Relaxed crystal structures

K5SbS4Cl2 (Amm2), relaxed in r2SCAN+rVV10:
{"group": "Amm2", "cell": {"a": 9.487, "b": 10.725, "c": 7.505}, "sites": [["K", "2a", 0, 0, 0], ["K", "8f", 0.2549, 0.1969, 0.5099], ["Sb", "2b", 0.5, 0, 1.0264], ["S", "4c", 0.2983, 0, 0.8461], ["S", "4e", 0.5, 0.1737, 0.2141], ["Cl", "4d", 0, 0.2243, 0.256]]}

K3S3Cl (Ama2), relaxed in r2SCAN+rVV10:
{"group": "Ama2", "cell": {"a": 7.636, "b": 14.078, "c": 7.651}, "sites": [["K", "4b", 0.25, 0.9142, 0.2264], ["K", "4b", 0.25, 0.153, 0.826], ["K", "4b", 0.25, 0.8601, 0.7592], ["S", "8c", 0.0326, 0.1961, 0.4724], ["S", "4b", 0.25, 0.143, 0.3395], ["Cl", "4a", 0, 0, -0.0473]]}

K4S3Cl2 (Pmn21), relaxed in r2SCAN+rVV10:
{"group": "Pmn2_1", "cell": {"a": 7.445, "b": 9.427, "c": 7.227}, "sites": [["K", "2a", 0, 0.837, 0.37], ["K", "2a", 0, 0.178, 0.1471], ["K", "2a", 0, 0.6357, 0.8602], ["K", "2a", 0, 0.3351, 0.6352], ["S", "4b", 0.2245, 0.9092, 0.984], ["S", "2a", 0, 0.9559, 0.8197], ["Cl", "4b", 0.2463, 0.5965, 0.4947]]}

K3NaS3Cl2 (Pmn21), relaxed in r2SCAN+rVV10:
{"group": "Pmn2_1", "cell": {"a": 7.533, "b": 8.772, "c": 7.449}, "sites": [["K", "2a", 0, 0.8487, 0.37], ["K", "2a", 0, 0.1975, 0.1067], ["Na", "2a", 0, 0.6264, 0.983], ["K", "2a", 0, 0.3608, 0.5791], ["S", "4b", 0.2189, 0.8948, 0.9666], ["S", "2a", 0, 0.938, 0.8013], ["Cl", "4b", 0.2519, 0.5806, 0.3892]]}

RbK3S3Cl2 (Pmn21), relaxed in r2SCAN+rVV10:
{"group": "Pmn2_1", "cell": {"a": 7.448, "b": 9.963, "c": 7.03}, "sites": [["K", "2a", 0, 0.8497, 0.37], ["K", "2a", 0, 0.1674, 0.1245], ["Rb", "2a", 0, 0.6313, 0.8759], ["K", "2a", 0, 0.3507, 0.6044], ["S", "4b", 0.227, 0.9048, 0.9801], ["S", "2a", 0, 0.9469, 0.8134], ["Cl", "4b", 0.2448, 0.6132, 0.4727]]}

K4S3Cl2 (Cmc21), relaxed in r2SCAN+rVV10:
{"group": "Cmc2_1", "cell": {"a": 7.46, "b": 18.604, "c": 7.356}, "sites": [["K", "4a", 0, 0.1725, 0.37], ["K", "4a", 0, 0.3339, 0.1454], ["K", "4a", 0, 0.0586, 0.823], ["K", "4a", 0, 0.5714, 0.149], ["S", "8b", 0.2242, 0.1978, 0.9818], ["S", "4a", 0, 0.2239, 0.8233], ["Cl", "8b", 0.2551, 0.0508, 0.4885]]}

K4S3Cl2 (Pnma), relaxed in r2SCAN+rVV10:
{"group": "Pnma", "cell": {"a": 18.634, "b": 7.449, "c": 7.354}, "sites": [["K", "4c", 0.1724, 0.25, 0.1221], ["K", "4c", 0.334, 0.25, 0.8979], ["K", "4c", 0.0594, 0.25, 0.5854], ["K", "4c", 0.0709, 0.75, 0.9102], ["S", "8d", 0.1982, 0.4749, 0.7348], ["S", "4c", 0.2241, 0.25, 0.5763], ["Cl", "8d", 0.0506, 0.498, 0.2435]]}

K4S3Cl2 (Pmc21), relaxed in r2SCAN+rVV10:
{"group": "Pmc2_1", "cell": {"a": 7.462, "b": 18.527, "c": 7.36}, "sites": [["K", "2a", 0, 0.0577, 0.37], ["K", "2b", 0.5, 0.0401, 0.6365], ["K", "2b", 0.5, 0.2099, 0.8616], ["K", "2a", 0, 0.217, 0.1414], ["K", "2b", 0.5, 0.3239, 0.3236], ["K", "2a", 0, 0.3129, 0.6485], ["K", "2b", 0.5, 0.4464, 0.822], ["K", "2a", 0, 0.4469, 0.1537], ["S", "4c", 0.2251, 0.0827, 0.9755], ["S", "2a", 0, 0.1073, 0.8162], ["S", "4c", 0.2763, 0.1838, 0.4794], ["S", "2b", 0.5, 0.1576, 0.3207], ["Cl", "4c", 0.2487, 0.3317, 0.9847], ["Cl", "4c", 0.2474, 0.4361, 0.4902]]}
